Relaxed structures from a DFT study of the reaction MoO2Cl2* → MoO2Cl* + Cl* on Mo(110) precovered with 7.1 CH3 per nm²

They can include metastable forms and reference structures, such as a clean host or a free molecule. Learned potentials proposed many of the starting structures, and made any amorphous part.

A slab (C8H24Mo64), relaxed in rev-vdW-DF2 with the first 32 atoms held:
96
Lattice="10.9074 0 0 -3.6358 10.2836 0 0 0 25" pbc="T T F"
Mo 0 0 6
Mo 2.727 0 6
Mo 5.454 0 6
Mo 8.181 0 6
Mo -0.909 2.571 6
Mo 1.818 2.571 6
Mo 4.545 2.571 6
Mo 7.272 2.571 6
Mo -1.818 5.142 6
Mo 0.909 5.142 6
Mo 3.636 5.142 6
Mo 6.363 5.142 6
Mo -2.727 7.713 6
Mo 0 7.713 6
Mo 2.727 7.713 6
Mo 5.454 7.713 6
Mo 0.909 1.285 8.226
Mo 3.636 1.285 8.226
Mo 6.363 1.285 8.226
Mo 9.089 1.285 8.226
Mo 0 3.856 8.226
Mo 2.727 3.856 8.226
Mo 5.454 3.856 8.226
Mo 8.181 3.856 8.226
Mo -0.909 6.427 8.226
Mo 1.818 6.427 8.226
Mo 4.545 6.427 8.226
Mo 7.272 6.427 8.226
Mo -1.818 8.998 8.226
Mo 0.909 8.998 8.226
Mo 3.636 8.998 8.226
Mo 6.363 8.998 8.226
Mo 2.712 0.023 10.44
Mo 0.931 5.127 10.428
Mo 2.738 7.71 10.443
Mo 5.46 7.709 10.414
Mo 7.254 10.278 10.441
Mo 5.441 0.007 10.474
Mo 8.181 0.016 10.454
Mo 1.816 2.563 10.461
Mo 4.534 2.574 10.52
Mo 7.266 2.588 10.48
Mo 9.99 2.59 10.468
Mo -1.807 5.142 10.465
Mo 3.645 5.126 10.454
Mo 6.378 5.113 10.501
Mo -0.007 7.72 10.455
Mo 8.166 7.717 10.458
Mo 6.331 1.21 12.599
Mo 0.957 1.28 12.582
Mo -0.046 3.892 12.608
Mo -0.906 6.439 12.591
Mo 4.615 6.396 12.596
Mo 1.763 6.46 12.571
Mo 7.303 6.531 12.61
Mo 3.585 8.884 12.595
Mo -1.823 8.99 12.613
Mo 0.868 8.976 12.592
Mo 6.301 9.059 12.624
Mo 9.042 1.212 12.661
Mo 2.768 3.862 12.715
Mo 5.487 3.928 12.748
Mo 3.672 1.289 12.752
Mo 8.215 3.796 12.781
C 2.188 2.079 14.437
C 4.125 5.002 14.422
C -2.073 7.305 14.365
C 2.061 8.062 14.353
C 9.56 0.092 14.607
C 5.05 1.007 14.618
H 1.143 1.694 14.645
C -1.136 3.817 14.647
H 3.018 4.872 14.625
H 4.256 6.123 14.62
H 6.172 0.853 14.694
C 6.941 3.689 14.669
H -0.023 4.008 14.731
H 7.829 6.935 14.725
H 2.032 6.974 14.663
H -2.045 8.39 14.696
H 3.066 8.437 14.712
H 2.129 3.118 14.839
H 5.889 3.364 14.803
H 6.138 9.273 14.764
H -1.324 6.806 15.015
H 1.321 8.527 15.031
H 4.655 0.124 15.14
H 8.604 0.237 15.143
H 7.478 2.847 15.132
H 10.36 0.603 15.167
H 2.813 1.525 15.152
H 9.608 2.868 15.179
H -1.572 4.631 15.244
H 4.846 1.88 15.259
H 4.613 4.566 15.304
H 7.068 4.59 15.293
